Relaxed crystal structures

Th2Cr2C3 (C2/m), relaxed in PBEsol:
{"group": "C2/m", "cell": {"a": 10.489, "b": 3.362, "c": 5.767, "beta": 103.81}, "sites": [["Th", "4i", 0.3963, 0, 0.6721], ["Cr", "4i", 0.16, 0, 0.8989], ["C", "2a", 0, 0, 0], ["C", "4i", 0.2794, 0, 0.2264]]}

Ce2Mn2C3 (C2/m), relaxed in PBEsol:
{"group": "C2/m", "cell": {"a": 10.048, "b": 3.333, "c": 5.544, "beta": 102.02}, "sites": [["Ce", "4i", 0.3996, 0, 0.6675], ["Mn", "4i", 0.1619, 0, 0.9017], ["C", "2a", 0, 0, 0], ["C", "4i", 0.2841, 0, 0.223]]}
